Relaxed surfaces of Hf2NiGe2PS (P4/nmm)

Miller indices refer to the conventional cell with roughly a = 3.6 Å, c = 17.1 Å. A slab's termination, or an adsorbate's site, needn't be the most stable one. Unless it was free, the lattice is the bulk crystal's, which may come from another functional.

A (001) slab (4 Ge, 4 Hf, 2 Ni, 2 P and 2 S atoms), relaxed in r2SCAN:
14
Lattice="3.615 0 0 0 3.615 0 0 0 30.1524" pbc="T T F"
S 0.904 0.904 7.421
Hf 2.711 2.711 8.368
Ge 2.711 0.904 10.542
Ge 0.904 2.711 10.542
Hf 0.904 0.904 12.754
P 2.711 2.711 13.689
Ni 2.711 0.904 15.076
Ni 0.904 2.711 15.076
P 0.904 0.904 16.463
Hf 2.711 2.711 17.398
Ge 2.711 0.904 19.611
Ge 0.904 2.711 19.611
Hf 0.904 0.904 21.784
S 2.711 2.711 22.731

A (001) slab with H added as an adsorbate (8 Ge, 1 H, 8 Hf, 4 Ni, 4 P and 4 S atoms), relaxed in r2SCAN with the first 20 atoms held:
29
Lattice="3.615 3.615 0 -3.615 3.615 0 0 0 30.1524" pbc="T T F"
S 0.904 0.904 6.171
S 0.904 4.519 6.171
Hf -0.904 2.711 7.118
Hf 2.711 2.711 7.118
Ge -0.904 0.904 9.292
Ge -2.711 2.711 9.292
Ge 0.904 2.711 9.292
Ge -0.904 4.519 9.292
Hf 0.904 0.904 11.504
Hf 0.904 4.519 11.504
P -0.904 2.711 12.439
P 2.711 2.711 12.439
Ni -0.904 0.904 13.826
Ni -2.711 2.711 13.826
Ni 0.904 2.711 13.826
Ni -0.904 4.519 13.826
P 0.904 0.904 15.213
P 0.904 4.519 15.213
Hf -0.904 2.711 16.148
Hf 2.711 2.711 16.148
Ge -0.904 0.904 18.206
Ge -2.711 2.711 18.406
Ge 0.904 2.711 18.406
Ge -0.904 4.519 18.383
H -0.904 0.904 19.895
Hf -2.652 4.519 20.585
Hf 0.844 4.519 20.585
S -0.904 2.764 21.611
S -0.904 6.273 21.611

A (001) slab with H added as an adsorbate (8 Ge, 1 H, 8 Hf, 4 Ni, 4 P and 4 S atoms), relaxed in r2SCAN with the first 20 atoms held:
29
Lattice="3.615 3.615 0 -3.615 3.615 0 0 0 30.1524" pbc="T T F"
S 0.904 0.904 6.171
S 0.904 4.519 6.171
Hf -0.904 2.711 7.118
Hf 2.711 2.711 7.118
Ge -0.904 0.904 9.292
Ge -2.711 2.711 9.292
Ge 0.904 2.711 9.292
Ge -0.904 4.519 9.292
Hf 0.904 0.904 11.504
Hf 0.904 4.519 11.504
P -0.904 2.711 12.439
P 2.711 2.711 12.439
Ni -0.904 0.904 13.826
Ni -2.711 2.711 13.826
Ni 0.904 2.711 13.826
Ni -0.904 4.519 13.826
P 0.904 0.904 15.213
P 0.904 4.519 15.213
Hf -0.904 2.711 16.148
Hf 2.711 2.711 16.148
Ge 0.904 2.714 18.366
Ge -0.901 4.519 18.366
Ge 2.708 4.519 18.366
Ge 0.904 6.323 18.366
Hf 0.904 4.519 20.594
Hf 0.904 0.904 20.665
S -0.904 2.711 21.474
S 2.711 2.711 21.474
H 0.904 0.904 22.482

A (001) slab with H added as an adsorbate (8 Ge, 1 H, 8 Hf, 4 Ni, 4 P and 4 S atoms), relaxed in r2SCAN with the first 20 atoms held:
29
Lattice="3.615 3.615 0 -3.615 3.615 0 0 0 30.1524" pbc="T T F"
S 0.904 0.904 6.171
S 0.904 4.519 6.171
Hf -0.904 2.711 7.118
Hf 2.711 2.711 7.118
Ge -0.904 0.904 9.292
Ge -2.711 2.711 9.292
Ge 0.904 2.711 9.292
Ge -0.904 4.519 9.292
Hf 0.904 0.904 11.504
Hf 0.904 4.519 11.504
P -0.904 2.711 12.439
P 2.711 2.711 12.439
Ni -0.904 0.904 13.826
Ni -2.711 2.711 13.826
Ni 0.904 2.711 13.826
Ni -0.904 4.519 13.826
P 0.904 0.904 15.213
P 0.904 4.519 15.213
Hf -0.904 2.711 16.148
Hf 2.711 2.711 16.148
Ge -0.904 0.904 18.359
Ge -2.711 2.711 18.359
Ge 0.904 2.711 18.359
Ge -0.904 4.519 18.359
Hf 0.904 0.904 20.473
Hf 0.904 4.519 20.473
S -0.904 2.711 21.548
S 2.711 2.711 21.458
H 2.711 2.711 22.811

A (001) slab with CO added as an adsorbate (1 C, 8 Ge, 8 Hf, 4 Ni, 1 O, 4 P and 4 S atoms), relaxed in r2SCAN with the first 20 atoms held:
30
Lattice="3.615 3.615 0 -3.615 3.615 0 0 0 30.1524" pbc="T T F"
S 0.904 0.904 6.171
S 0.904 4.519 6.171
Hf -0.904 2.711 7.118
Hf 2.711 2.711 7.118
Ge -0.904 0.904 9.292
Ge -2.711 2.711 9.292
Ge 0.904 2.711 9.292
Ge -0.904 4.519 9.292
Hf 0.904 0.904 11.504
Hf 0.904 4.519 11.504
P -0.904 2.711 12.439
P 2.711 2.711 12.439
Ni -0.904 0.904 13.826
Ni -2.711 2.711 13.826
Ni 0.904 2.711 13.826
Ni -0.904 4.519 13.826
P 0.904 0.904 15.213
P 0.904 4.519 15.213
Hf -0.904 2.711 16.148
Hf 2.711 2.711 16.148
Ge 0.906 2.719 18.373
Ge -0.896 4.521 18.373
Ge 2.708 4.521 18.373
Ge 0.906 6.323 18.373
Hf 0.907 0.907 20.573
Hf 0.907 4.522 20.555
S -0.899 2.716 21.496
S 2.716 2.716 21.496
C 0.91 0.91 22.921
O 0.913 0.913 24.051

A (001) slab with CO added as an adsorbate (1 C, 8 Ge, 8 Hf, 4 Ni, 1 O, 4 P and 4 S atoms), relaxed in r2SCAN with the first 20 atoms held:
30
Lattice="3.615 3.615 0 -3.615 3.615 0 0 0 30.1524" pbc="T T F"
S 0.904 0.904 6.171
S 0.904 4.519 6.171
Hf -0.904 2.711 7.118
Hf 2.711 2.711 7.118
Ge -0.904 0.904 9.292
Ge -2.711 2.711 9.292
Ge 0.904 2.711 9.292
Ge -0.904 4.519 9.292
Hf 0.904 0.904 11.504
Hf 0.904 4.519 11.504
P -0.904 2.711 12.439
P 2.711 2.711 12.439
Ni -0.904 0.904 13.826
Ni -2.711 2.711 13.826
Ni 0.904 2.711 13.826
Ni -0.904 4.519 13.826
P 0.904 0.904 15.213
P 0.904 4.519 15.213
Hf -0.904 2.711 16.148
Hf 2.711 2.711 16.148
Ge 0.903 2.71 18.372
Ge -0.905 4.518 18.371
Ge 2.711 4.518 18.372
Ge 0.903 6.325 18.372
Hf 0.903 0.903 20.548
Hf 0.901 4.517 20.548
S -0.907 2.708 21.498
S 2.711 2.71 21.498
O -2.722 4.459 24.389
C -2.657 3.473 24.932
